Relaxed structures from a DFT study of interstitial Cu at the coherent twin boundary on (111) in GaAs (F-43m); a rotation twin

They can include metastable forms, forms that only their symmetry keeps from distorting, and reference structures, such as a clean host or a free molecule. Many lattices were held, and may come from another functional. Learned potentials proposed many of the starting structures, and made any amorphous part.

A periodic cell with the fault and a point defect at one site (120 As, 1 Cu and 120 Ga atoms, charge +1), relaxed in r2SCAN:
241
Lattice="12.0318 -6.9465 0 0 13.8931 0 0 0 32.7749" pbc="T T T"
Cu 2.007 1.169 1.598
As 10.017 -3.464 2.437
As 8.033 0.009 2.437
As 12.021 0.011 2.436
As 6.025 3.482 2.437
As 10.025 3.466 2.437
As 4.021 6.958 2.437
As 8.01 6.955 2.437
As 2.005 10.412 2.437
As 6.017 10.412 2.436
As 4.046 -0.017 2.459
As 2.005 3.521 2.46
As 11.997 6.93 2.458
Ga 8.023 -4.629 3.275
Ga 12.001 -4.609 3.294
Ga 6.086 -1.194 3.296
Ga 10.029 -1.155 3.275
Ga 4.041 2.337 3.294
Ga 8.02 2.317 3.275
Ga 12.031 2.322 3.275
Ga 6.014 5.792 3.275
Ga 9.958 5.754 3.296
Ga 2.006 5.876 3.296
Ga 4.012 9.269 3.275
Ga 2.006 12.703 3.293
As 8.019 -4.628 5.722
As 2.004 -1.154 5.734
As 6.015 -1.155 5.734
As 10.024 -1.154 5.722
As 0 2.317 5.734
As 4.008 2.318 5.734
As 8.022 2.319 5.722
As 12.03 2.316 5.722
As 2.004 5.792 5.734
As 6.016 5.792 5.722
As 10.025 5.792 5.734
As 4.01 9.263 5.722
Ga 10.021 -5.783 6.554
Ga 8.024 -2.316 6.555
Ga 12.025 -2.31 6.554
Ga 2.004 1.16 6.558
Ga 6.02 1.164 6.554
Ga 10.026 1.16 6.552
Ga 4.015 4.637 6.554
Ga 8.016 4.631 6.556
Ga 2.004 8.112 6.556
Ga 6.015 8.107 6.552
Ga 0 11.574 6.554
Ga 4.01 11.573 6.554
As 10.024 -5.788 9.016
As 4.01 -2.315 9.015
As 8.02 -2.315 9.016
As 12.03 -2.314 9.015
As 2.004 1.158 9.018
As 6.015 1.159 9.015
As 10.025 1.159 9.014
As 4.009 4.633 9.015
As 8.019 4.632 9.017
As 12.03 4.632 9.015
As 2.004 8.106 9.017
As 6.014 8.105 9.014
Ga 12.029 -4.63 9.837
Ga 6.014 -1.157 9.837
Ga 10.025 -1.156 9.838
Ga 4.01 2.317 9.837
Ga 8.019 2.316 9.838
Ga 12.029 2.316 9.838
Ga 2.003 5.79 9.837
Ga 6.014 5.79 9.838
Ga 10.025 5.789 9.837
Ga 4.01 9.262 9.837
Ga 8.018 9.262 9.838
Ga 2.004 12.734 9.837
As 6.015 -1.159 12.285
As 10.026 -1.159 12.286
As -0.001 2.314 12.286
As 4.01 2.315 12.286
As 8.02 2.314 12.286
As 12.03 2.314 12.286
As 2.004 5.788 12.286
As 6.015 5.788 12.286
As 10.026 5.788 12.286
As 4.01 9.261 12.286
As 8.02 9.261 12.286
As 2.005 12.734 12.286
Ga 10.025 -3.475 13.103
Ga 4.009 -0.001 13.103
Ga 8.02 -0.001 13.103
Ga 12.03 -0.002 13.104
Ga 2.004 3.472 13.103
Ga 6.015 3.472 13.104
Ga 10.025 3.472 13.104
Ga 4.009 6.945 13.103
Ga 8.02 6.945 13.103
Ga 2.004 10.418 13.103
Ga 6.014 10.418 13.103
Ga -0.001 13.891 13.103
As 10.026 -3.476 15.556
As 4.01 -0.002 15.555
As 8.021 -0.003 15.556
As 2.005 3.471 15.556
As 6.016 3.471 15.556
As 10.026 3.471 15.556
As 0 6.944 15.556
As 4.01 6.944 15.556
As 8.021 6.944 15.556
As 2.005 10.418 15.556
As 6.016 10.417 15.556
As 0 13.891 15.556
Ga 8.02 -2.318 16.372
Ga 2.005 1.155 16.372
Ga 6.015 1.155 16.372
Ga 10.026 1.155 16.371
Ga -0.001 4.628 16.372
Ga 4.01 4.629 16.372
Ga 8.02 4.628 16.372
Ga 2.005 8.102 16.372
Ga 6.015 8.102 16.371
Ga 10.026 8.101 16.372
Ga -0.001 11.575 16.372
Ga 4.01 11.575 16.371
As 8.021 -2.32 18.826
As 2.005 1.154 18.826
As 6.016 1.154 18.826
As 10.027 1.154 18.826
As 0 4.627 18.826
As 4.011 4.628 18.826
As 8.021 4.627 18.826
As 2.005 8.101 18.826
As 6.016 8.1 18.826
As 10.027 8.1 18.826
As 0 11.574 18.826
As 4.011 11.574 18.826
Ga 6.016 -1.162 19.64
Ga 10.026 -1.162 19.64
Ga 0 2.311 19.64
Ga 4.011 2.312 19.64
Ga 8.021 2.311 19.64
Ga 2.005 5.785 19.64
Ga 6.016 5.785 19.64
Ga 10.026 5.785 19.64
Ga 0 9.258 19.64
Ga 4.011 9.258 19.64
Ga 8.021 9.258 19.64
Ga 2.005 12.731 19.64
As 6.017 -1.16 22.096
As 10.028 -1.16 22.095
As 0.001 2.314 22.096
As 4.012 2.313 22.095
As 8.023 2.313 22.095
As 2.006 5.787 22.095
As 6.017 5.787 22.095
As 10.027 5.786 22.095
As 0.001 9.26 22.095
As 4.012 9.259 22.095
As 8.022 9.259 22.095
As 2.007 12.733 22.095
Ga 10.026 -3.475 22.913
Ga 4.012 -0.002 22.914
Ga 8.022 -0.003 22.915
Ga 2.006 3.472 22.913
Ga 6.018 3.471 22.911
Ga 10.027 3.471 22.915
Ga 0.001 6.944 22.913
Ga 4.011 6.944 22.915
Ga 8.022 6.944 22.915
Ga 2.006 10.417 22.913
Ga 6.017 10.418 22.913
Ga 0 13.891 22.912
As 6.018 -3.472 25.386
As 10.025 -3.471 25.384
As 0.001 0 25.385
As 4.014 0.001 25.386
As 8.024 0.001 25.387
As 2.007 3.475 25.386
As 6.021 3.476 25.383
As 10.029 3.474 25.387
As 0.002 6.948 25.386
As 4.013 6.948 25.387
As 8.023 6.947 25.387
As 2.008 10.418 25.385
Ga 8.023 -4.63 26.201
Ga 2.007 -1.159 26.192
Ga 6.02 -1.157 26.2
Ga 10.03 -1.156 26.201
Ga -0.001 2.318 26.192
Ga 4.016 2.319 26.192
Ga 8.024 2.316 26.201
Ga 2.008 5.791 26.2
Ga 6.018 5.79 26.201
Ga 10.028 5.789 26.2
Ga 0.002 9.263 26.201
Ga 4.014 9.263 26.201
As 8.022 -4.628 28.66
As 12.019 -4.62 28.654
As 6.021 -1.156 28.66
As 10.028 -1.154 28.659
As 4.026 2.326 28.654
As 8.025 2.318 28.66
As 2.008 5.795 28.66
As 6.018 5.793 28.66
As 10.025 5.79 28.659
As 0.002 9.264 28.659
As 4.014 9.264 28.66
As 2.007 12.722 28.654
Ga 2.007 1.161 29.38
Ga 4.02 -2.315 29.473
Ga 8.026 -2.313 29.474
Ga 6.024 1.157 29.473
Ga 10.029 1.161 29.475
Ga 0.004 4.642 29.473
Ga 4.013 4.642 29.473
Ga 8.021 4.633 29.475
Ga 12.026 4.632 29.473
Ga 2.008 8.11 29.474
Ga 6.018 8.108 29.475
Ga 10.022 8.102 29.473
As 10.017 -5.777 31.934
As 8.022 -2.311 31.934
As 12.021 -2.306 31.934
As 2.006 1.161 31.884
As 6.028 1.169 31.935
As 10.028 1.162 31.935
As 4.024 4.64 31.935
As 8.024 4.636 31.934
As 2.007 8.107 31.934
As 6.018 8.108 31.936
As 0.003 11.568 31.934
As 4.01 11.568 31.934
Ga 4.043 -0.014 32.733
Ga 2.007 3.514 32.733
Ga 12.001 6.932 32.732
Ga 6.023 -3.471 32.753
Ga 10.023 -3.466 32.757
Ga 8.027 0.001 32.754
Ga 6.024 3.48 32.757
Ga 10.023 3.475 32.754
Ga 8.018 6.947 32.754
Ga 0.002 6.957 32.753
Ga 4.012 6.956 32.754
Ga 2.007 10.417 32.758

A periodic cell with the fault and a point defect at one site (120 As, 1 Cu and 120 Ga atoms, charge +1), relaxed in r2SCAN:
241
Lattice="12.0318 -6.9465 0 0 13.8931 0 0 0 32.7749" pbc="T T T"
Ga 9.956 -3.558 0.013
Ga 4.009 -0.024 0.003
Ga 8.033 -0.017 0
Ga 12.017 0.021 0.013
Ga 6.087 3.387 0.013
Ga 10.03 3.473 -0.001
Ga 8.01 6.93 0
Ga 4.025 6.967 0.012
Ga 6.011 10.419 0
Ga 0.001 13.868 0.003
Ga 2.005 3.406 0.083
As 8.019 -0.004 2.449
As 10.026 3.471 2.449
As 8.022 6.942 2.448
As 2.004 10.414 2.447
As 10.023 -3.481 2.455
As 4.01 -0.008 2.451
As 12.027 0.004 2.459
As 2.004 3.479 2.5
As 6.017 3.467 2.456
As 4.014 6.951 2.458
As 6.015 10.418 2.45
As -0.001 13.885 2.451
Ga 12.022 -4.646 3.281
Ga 6.017 -1.162 3.274
Ga 10.022 -1.159 3.271
Ga 4.019 2.301 3.28
Ga 8.027 2.31 3.276
Ga 2.005 5.81 3.282
Ga 6.019 5.789 3.271
Ga 10.025 5.784 3.274
Ga -0.001 9.267 3.277
Ga 4.011 9.267 3.278
Ga 8.014 9.256 3.276
Ga 2.005 12.728 3.273
As 12.029 -4.635 5.726
As 6.015 -1.159 5.722
As 10.025 -1.162 5.72
As 4.011 2.312 5.726
As 8.021 2.313 5.723
As 12.03 2.315 5.724
As 2.004 5.791 5.727
As 6.015 5.785 5.72
As 10.025 5.787 5.721
As 4.01 9.262 5.724
As 8.019 9.259 5.723
As 2.004 12.731 5.721
Ga 4.011 -2.316 6.548
Ga 8.019 -2.318 6.547
Ga 12.03 -2.317 6.546
Ga 2.005 1.153 6.547
Ga 6.018 1.154 6.549
Ga 10.026 1.154 6.546
Ga 4.011 4.63 6.546
Ga 8.021 4.629 6.546
Ga 12.03 4.63 6.548
Ga 6.014 8.102 6.546
Ga 10.024 8.1 6.549
Ga 2.005 8.107 6.55
As 4.011 -2.316 9.012
As 8.021 -2.317 9.01
As 2.005 1.156 9.01
As 6.016 1.157 9.012
As 10.026 1.156 9.01
As -0.001 4.63 9.01
As 4.01 4.63 9.01
As 8.02 4.63 9.01
As 2.004 8.104 9.013
As 6.015 8.103 9.01
As 10.026 8.103 9.012
As -0.001 11.577 9.011
Ga 6.016 -1.159 9.831
Ga 10.026 -1.159 9.83
Ga -0.001 2.314 9.83
Ga 4.01 2.314 9.829
Ga 8.021 2.314 9.83
Ga 12.03 2.315 9.83
Ga 2.004 5.787 9.829
Ga 6.015 5.787 9.83
Ga 10.025 5.787 9.83
Ga 4.01 9.261 9.83
Ga 8.02 9.26 9.829
Ga 2.004 12.734 9.83
As 6.017 -1.16 12.281
As 10.027 -1.16 12.28
As 0.001 2.313 12.28
As 4.01 2.313 12.28
As 8.022 2.313 12.28
As 2.006 5.786 12.28
As 6.016 5.786 12.28
As 10.026 5.786 12.281
As 0 9.259 12.281
As 4.011 9.26 12.281
As 8.022 9.259 12.28
As 2.006 12.733 12.281
Ga 10.027 -3.476 13.095
Ga 4.011 -0.003 13.096
Ga 8.022 -0.002 13.096
Ga 2.005 3.471 13.096
Ga 6.016 3.47 13.094
Ga 10.027 3.471 13.096
Ga 0 6.943 13.095
Ga 4.011 6.944 13.096
Ga 8.02 6.944 13.095
Ga 2.005 10.417 13.096
Ga 6.016 10.416 13.095
Ga 0 13.89 13.094
As 10.028 -3.478 15.55
As 4.012 -0.005 15.55
As 8.023 -0.005 15.55
As 6.017 3.468 15.548
As 0.001 6.942 15.549
As 4.012 6.942 15.55
As 8.022 6.942 15.549
As 6.017 10.415 15.549
As 0.002 13.888 15.549
As 2.007 3.469 15.55
As 10.028 3.469 15.55
As 2.007 10.415 15.55
Ga 8.022 -2.321 16.363
Ga 2.006 1.153 16.363
Ga 6.017 1.153 16.362
Ga 10.028 1.153 16.364
Ga 0.001 4.626 16.364
Ga 4.012 4.626 16.364
Ga 8.022 4.626 16.363
Ga 2.006 8.099 16.364
Ga 6.017 8.1 16.364
Ga 10.027 8.099 16.362
Ga 0.001 11.573 16.363
Ga 4.012 11.572 16.363
As 8.023 -2.322 18.819
As 6.018 1.15 18.818
As 2.007 1.15 18.82
As 10.028 1.151 18.82
As 0.001 4.624 18.82
As 4.012 4.624 18.82
As 8.022 4.624 18.819
As 2.007 8.097 18.821
As 6.017 8.098 18.82
As 10.026 8.096 18.818
As 0.001 11.571 18.819
As 4.011 11.571 18.819
Ga 6.017 -1.166 19.631
Ga 10.027 -1.165 19.631
Ga -0.001 2.306 19.629
Ga 4.014 2.307 19.63
Ga 8.022 2.309 19.631
Ga 2.006 5.781 19.632
Ga 6.017 5.781 19.631
Ga 10.028 5.781 19.631
Ga 0.001 9.255 19.632
Ga 4.011 9.255 19.632
Ga 8.022 9.255 19.631
Ga 2.006 12.728 19.632
As 12.029 -4.642 22.086
As 6.016 -1.168 22.088
As 10.025 -1.165 22.089
As 4.015 2.304 22.087
As 8.022 2.308 22.088
As 2.006 5.779 22.092
As 6.019 5.781 22.089
As 10.027 5.779 22.088
As 0.002 9.256 22.089
As 4.011 9.255 22.089
As 8.022 9.254 22.088
As 2.006 12.726 22.089
Ga 10.026 -3.481 22.905
Ga 4.011 -0.012 22.907
Ga 8.019 -0.008 22.905
Ga 12.03 -0.006 22.901
Ga 2.006 3.456 22.893
Ga 6.017 3.466 22.905
Ga 10.027 3.464 22.907
Ga 4.013 6.94 22.902
Ga 8.024 6.939 22.906
Ga 2.006 10.413 22.911
Ga 6.017 10.41 22.907
Ga 0 13.882 22.906
As 10.023 -3.48 25.38
As 4.013 -0.013 25.381
As 8.016 -0.005 25.378
As 12.027 -0.002 25.379
As 2.006 3.431 25.369
As 6.021 3.467 25.381
As 10.029 3.463 25.381
As 4.017 6.944 25.38
As 8.028 6.941 25.379
As 2.006 10.418 25.385
As 6.016 10.41 25.38
As -0.001 13.88 25.38
Ga 2.007 5.752 26.105
Ga 12.02 -4.647 26.193
Ga 2.006 -1.159 26.206
Ga 6.017 -1.17 26.199
Ga 10.021 -1.163 26.186
Ga 4.025 2.299 26.193
Ga 8.025 2.309 26.199
Ga 6.024 5.783 26.187
Ga 10.028 5.777 26.199
Ga 0.005 9.262 26.202
Ga 4.009 9.262 26.203
Ga 8.019 9.255 26.2
As 9.985 -1.125 28.646
As 2.004 5.831 28.594
As 6.056 5.821 28.648
As 8.023 -4.631 28.658
As 12.021 -4.645 28.653
As 6.014 -1.165 28.657
As 2.006 -1.146 28.665
As 4.022 2.3 28.653
As 8.021 2.315 28.658
As 12.03 2.328 28.66
As 10.03 5.781 28.657
As 4.014 9.275 28.66
Ga 11.936 -2.326 29.423
Ga 4.107 4.618 29.424
Ga 4.008 -2.306 29.486
Ga 8.01 -2.323 29.483
Ga 6.029 1.144 29.475
Ga 2.005 1.168 29.49
Ga 10.03 1.182 29.492
Ga 8.034 4.623 29.483
Ga 2.006 8.138 29.48
Ga 6.014 8.128 29.493
Ga 10.016 8.091 29.475
Ga 0.005 11.587 29.485
Cu 2.007 4.826 30.783
As 8.018 -2.326 31.939
As 2.005 1.136 31.95
As 6.018 1.109 31.932
As 10.019 1.162 31.945
As 8.023 4.621 31.939
As 2.005 8.087 31.94
As 6.022 8.109 31.945
As 10.024 8.056 31.931
As 0.002 11.564 31.941
As 4.006 11.564 31.942
As 11.959 -2.316 31.986
As 4.083 4.628 31.987
Ga 2.005 10.411 32.771

A periodic cell with the fault and a point defect at one site (120 As, 1 Cu and 120 Ga atoms, charge +1), relaxed in r2SCAN:
241
Lattice="12.0318 -6.9465 0 0 13.8931 0 0 0 32.7749" pbc="T T T"
As 6.013 -3.471 2.435
As 9.982 -3.444 2.419
As 4.018 0 2.433
As 8.019 0.004 2.436
As 2.006 3.48 2.433
As 6.064 3.504 2.418
As 10.03 3.476 2.435
As 0.001 6.946 2.436
As 4.01 6.946 2.436
As 12.025 6.947 2.432
As 8.024 6.95 2.435
As 2.006 10.381 2.423
Ga 11.955 -4.589 3.225
Ga 4.092 2.361 3.223
Ga 2.005 12.667 3.233
Ga 6.029 -1.164 3.273
Ga 10.026 -1.137 3.268
Ga 8.038 2.31 3.268
Ga 12.021 2.31 3.268
Ga 2.006 5.804 3.273
Ga 6.018 5.81 3.269
Ga 10.015 5.783 3.272
Ga 4.023 9.256 3.268
Ga 8.006 9.257 3.268
Cu 2.015 1.204 4.139
As 8.022 -4.633 5.718
As 12.029 -4.63 5.721
As 6.027 -1.165 5.719
As 10.029 -1.157 5.718
As 4.016 2.317 5.721
As 8.022 2.314 5.718
As 2.007 5.801 5.72
As 6.016 5.789 5.718
As 10.018 5.782 5.718
As 0 9.263 5.718
As 4.012 9.263 5.718
As 2.006 12.733 5.723
Ga 4.031 -2.319 6.55
Ga 6.031 1.141 6.549
Ga 0.009 4.65 6.548
Ga 4.005 4.65 6.549
Ga 12.014 4.627 6.549
Ga 10.015 8.087 6.549
Ga 8.032 -2.321 6.553
Ga 10.028 1.158 6.552
Ga 8.014 4.626 6.553
Ga 2.007 8.116 6.553
Ga 6.017 8.105 6.552
Ga 2.006 1.155 6.662
As 4.015 -2.318 9.012
As 8.024 -2.316 9.014
As 6.021 1.156 9.012
As 10.028 1.158 9.014
As 0.002 4.634 9.011
As 4.013 4.634 9.012
As 8.023 4.631 9.015
As 2.007 8.105 9.015
As 6.018 8.104 9.014
As 10.025 8.103 9.012
As -0.001 11.576 9.012
As 2.007 1.158 9.084
Ga 8.02 -4.63 9.838
Ga 12.011 -4.619 9.848
Ga 6.019 -1.159 9.84
Ga 10.026 -1.156 9.838
Ga 4.034 2.328 9.849
Ga 8.025 2.316 9.838
Ga 2.007 5.79 9.839
Ga 6.02 5.79 9.838
Ga 10.027 5.788 9.84
Ga 0.001 9.259 9.838
Ga 4.013 9.259 9.838
Ga 2.007 12.71 9.848
As 8.023 -4.631 12.286
As 6.019 -1.159 12.287
As 10.029 -1.158 12.286
As -0.001 2.317 12.293
As 4.016 2.317 12.294
As 8.023 2.315 12.287
As 2.007 5.789 12.287
As 6.017 5.789 12.287
As 10.027 5.789 12.287
As 0.002 9.262 12.287
As 4.013 9.262 12.287
As 2.007 12.732 12.293
Ga 6.018 -3.475 13.106
Ga 10.025 -3.472 13.11
Ga 4.015 -0.002 13.107
Ga 8.024 0 13.106
Ga 2.007 3.475 13.107
Ga 6.021 3.475 13.111
Ga 10.028 3.472 13.106
Ga 0.001 6.947 13.106
Ga 4.013 6.947 13.106
Ga 8.022 6.947 13.106
Ga 2.007 10.415 13.11
Ga -0.001 13.891 13.107
As 6.017 -3.474 15.557
As 10.027 -3.473 15.559
As 0.001 0 15.558
As 4.012 -0.001 15.557
As 8.022 -0.001 15.557
As 2.006 3.473 15.557
As 6.018 3.473 15.561
As 10.027 3.473 15.557
As 0.001 6.946 15.557
As 4.011 6.946 15.557
As 8.022 6.946 15.557
As 2.006 10.418 15.56
Ga 10.027 -5.79 16.375
Ga 4.012 -2.317 16.375
Ga 8.021 -2.316 16.376
Ga 2.006 1.157 16.375
Ga 6.017 1.157 16.375
Ga 10.027 1.157 16.375
Ga 0 4.631 16.375
Ga 4.011 4.631 16.376
Ga 8.023 4.631 16.376
Ga 2.006 8.103 16.376
Ga 6.016 8.104 16.375
Ga 0 11.577 16.375
As 10.026 -5.79 18.828
As 4.011 -2.316 18.828
As 8.021 -2.316 18.829
As 2.005 1.157 18.828
As 6.016 1.157 18.828
As 10.026 1.157 18.828
As 0 4.63 18.828
As 4.01 4.63 18.829
As 8.021 4.631 18.829
As 2.005 8.103 18.829
As 6.016 8.104 18.828
As -0.001 11.577 18.828
Ga 2.005 -1.159 19.643
Ga 6.015 -1.159 19.644
Ga 10.026 -1.159 19.644
Ga -0.001 2.315 19.644
Ga 4.01 2.315 19.644
Ga 8.021 2.315 19.644
Ga 2.005 5.788 19.645
Ga 6.015 5.788 19.644
Ga 10.026 5.788 19.645
Ga -0.001 9.261 19.644
Ga 4.01 9.261 19.644
Ga 8.02 9.261 19.644
As 8.02 -4.631 22.097
As 2.004 -1.158 22.097
As 6.015 -1.158 22.098
As 10.025 -1.158 22.097
As -0.001 2.316 22.097
As 4.01 2.316 22.097
As 8.02 2.315 22.097
As 2.004 5.789 22.098
As 6.015 5.789 22.098
As 10.025 5.789 22.098
As -0.001 9.262 22.097
As 4.01 9.262 22.097
Ga 12.031 -6.946 22.916
Ga 6.014 -3.473 22.917
Ga 10.025 -3.473 22.917
Ga 4.009 0 22.917
Ga 8.02 0 22.918
Ga 12.03 0 22.917
Ga 2.004 3.473 22.918
Ga 6.015 3.473 22.916
Ga 10.025 3.473 22.918
Ga 4.009 6.947 22.918
Ga 8.019 6.946 22.918
Ga 2.004 10.42 22.917
As 6.015 -3.473 25.388
As 10.025 -3.472 25.388
As -0.001 0.001 25.386
As 4.009 0.001 25.387
As 8.02 0.001 25.388
As 2.004 3.474 25.388
As 6.016 3.475 25.387
As 10.026 3.474 25.388
As -0.001 6.948 25.388
As 4.01 6.948 25.389
As 8.02 6.948 25.388
As 2.004 10.42 25.388
Ga 8.02 -4.63 26.204
Ga 12.03 -4.63 26.201
Ga 2.004 -1.157 26.201
Ga 6.015 -1.157 26.202
Ga 10.026 -1.156 26.204
Ga 4.011 2.317 26.201
Ga 8.02 2.317 26.203
Ga 2.004 5.79 26.202
Ga 6.015 5.79 26.204
Ga 10.026 5.79 26.201
Ga -0.001 9.263 26.204
Ga 4.01 9.263 26.204
As 8.019 -4.63 28.661
As 12.029 -4.629 28.659
As 6.014 -1.156 28.659
As 10.025 -1.156 28.662
As 4.01 2.318 28.659
As 8.02 2.317 28.661
As 12.03 2.316 28.661
As 2.004 5.79 28.66
As 6.015 5.79 28.661
As 10.026 5.79 28.658
As 4.009 9.263 28.662
As 2.004 12.735 28.659
Ga 10.025 -5.788 29.471
Ga 4.01 -2.314 29.471
Ga 8.019 -2.314 29.471
Ga 2.004 1.159 29.46
Ga 6.015 1.159 29.471
Ga 10.025 1.159 29.474
Ga 0 4.633 29.472
Ga 4.009 4.633 29.471
Ga 8.021 4.633 29.47
Ga 12.03 4.633 29.471
Ga 2.004 8.105 29.472
Ga 6.015 8.106 29.474
As 4.012 -2.315 31.934
As 8.017 -2.312 31.931
As 2.004 1.158 31.923
As 6.017 1.157 31.934
As 10.025 1.159 31.935
As 0.001 4.635 31.934
As 4.008 4.635 31.934
As 8.024 4.635 31.931
As 12.028 4.632 31.934
As 2.004 8.104 31.933
As 6.015 8.106 31.935
As 10.024 8.104 31.934
Ga 6.017 -3.473 32.75
Ga 10.024 -3.47 32.73
Ga 0.003 0.003 32.733
Ga 4.006 0.004 32.733
Ga 2.005 3.468 32.733
Ga 6.017 3.477 32.729
Ga 2.005 10.422 32.734
Ga 8.023 0.001 32.751
Ga 10.024 3.473 32.751
Ga 8.018 6.948 32.75
Ga -0.001 6.951 32.75
Ga 4.01 6.951 32.751
